Relaxed surfaces of MgC2N2S2 (C2/m)

Miller indices refer to the conventional cell with roughly a = 10.7 Å, b = 3.9 Å, c = 6.3 Å, beta = 105.0°. A slab's termination, or an adsorbate's site, needn't be the most stable one. Unless it was free, the lattice is the bulk crystal's, which may come from another functional.

A (001) slab (6 C, 3 Mg, 6 N and 6 S atoms), relaxed in r2SCAN:
21
Lattice="3.9151 0 0 -1.9576 5.3401 0 0 0 29.993" pbc="T T F"
S 0 4.482 7.17
C 0 2.891 7.552
N 0 1.756 7.824
Mg 1.958 5.32 8.844
N 1.958 3.544 9.862
C 1.958 2.412 10.139
S 1.958 0.82 10.521
S 0 2.962 13.32
C 0 1.369 13.702
N 0 0.237 13.979
Mg 1.958 3.801 14.997
N 1.958 2.026 16.014
C 1.958 0.893 16.291
S 0 4.641 16.673
S 0 1.443 19.472
C 1.958 5.191 19.854
N 1.958 4.059 20.131
Mg 1.958 2.283 21.149
N 1.958 0.506 22.169
C 0 4.712 22.441
S 0 3.121 22.823

A (112) slab (10 C, 5 Mg, 10 N and 10 S atoms), relaxed in r2SCAN:
35
Lattice="5.6876 0 0 1.2504 10.0035 0 0 0 24.225" pbc="T T F"
S 5.568 0.731 7.24
C 4.06 1.367 7.204
N 2.985 1.821 7.173
Mg 1.439 2.99 7.826
N 5.415 4.05 7.764
C 4.335 4.502 7.801
S 2.841 5.142 7.848
C 3.977 8.43 9.438
N 2.917 8.916 9.416
S 5.469 7.754 9.474
Mg 6.912 9.986 9.829
N 4.016 1.119 10.293
C 2.953 1.595 10.301
S 1.449 2.25 10.319
S 4.135 4.862 11.75
C 2.638 5.525 11.708
N 1.573 5.998 11.687
Mg 5.59 7.107 12.113
N 3.921 8.216 12.538
C 2.855 8.69 12.517
S 1.358 9.352 12.475
S 2.794 1.961 13.906
C 1.29 2.616 13.924
N 5.914 3.092 13.932
Mg 4.268 4.229 14.396
N 2.576 5.298 14.809
C 1.516 5.785 14.787
S 5.712 6.46 14.751
Mg 2.803 1.221 16.399
S 2.652 9.073 16.378
C 6.845 9.713 16.424
N 4.515 0.162 16.462
C 5.871 2.844 17.021
S 4.363 3.48 16.985
N 1.258 2.39 17.052

A (11-2) slab (10 C, 5 Mg, 10 N and 10 S atoms), relaxed in r2SCAN:
35
Lattice="5.6876 0 0 1.5478 9.1921 0 0 0 28.7387" pbc="T T F"
S 4.496 5.193 7.273
C 5.987 5.288 7.913
N 1.379 5.354 8.363
Mg 3.099 5.631 9.364
S 3.096 8.232 9.606
C 4.598 8.341 10.255
N 4.628 5.229 10.66
N 5.662 8.425 10.723
C 5.705 5.337 11.096
S 1.529 5.487 11.707
Mg 1.625 8.165 11.918
S 5.896 1.689 12.093
C 1.705 1.841 12.74
N 3.311 7.956 13.056
N 2.771 1.947 13.201
C 4.373 8.059 13.528
S 5.865 8.208 14.185
Mg 4.437 1.721 14.369
S 4.557 4.426 14.553
C 6.05 4.575 15.211
N 0.416 1.495 15.538
N 1.423 4.678 15.683
C 1.482 1.601 15.999
S 2.978 1.752 16.646
Mg 3.109 4.469 16.821
S 3.205 7.147 17.031
C 4.717 7.297 17.643
N 4.76 4.209 18.015
N 5.795 7.405 18.079
C 5.825 4.292 18.484
S 1.639 4.402 19.133
Mg 1.635 7.003 19.375
N 3.356 7.28 20.376
C 4.436 7.345 20.826
S 5.926 7.441 21.466

A (111) slab (8 C, 4 Mg, 8 N and 8 S atoms), relaxed in r2SCAN:
28
Lattice="5.6876 0 0 -0.0972 7.4591 0 0 0 24.0968" pbc="T T F"
S 2.864 4.278 7.059
C 4.359 3.655 7.206
N 5.439 3.212 7.307
N 3.01 0.909 7.428
C 4.084 0.482 7.591
Mg 1.461 2.217 7.682
S 5.496 7.347 7.818
S 1.463 2.285 10.288
C 2.967 1.658 10.473
N 1.582 6.289 10.452
Mg 5.582 7.442 10.504
N 4.031 1.203 10.611
C 2.644 5.838 10.617
S 4.137 5.212 10.863
S 0.106 0.175 13.234
N 0.212 4.184 13.486
C 1.501 7.007 13.48
C 1.276 3.729 13.624
Mg 4.252 5.404 13.593
N 2.564 6.557 13.645
S 2.78 3.102 13.809
S 4.337 5.499 16.279
Mg 2.782 3.169 16.415
C 0.159 4.905 16.506
N 1.233 4.477 16.669
N 4.492 2.174 16.79
C 5.572 1.732 16.89
S 1.379 1.108 17.038
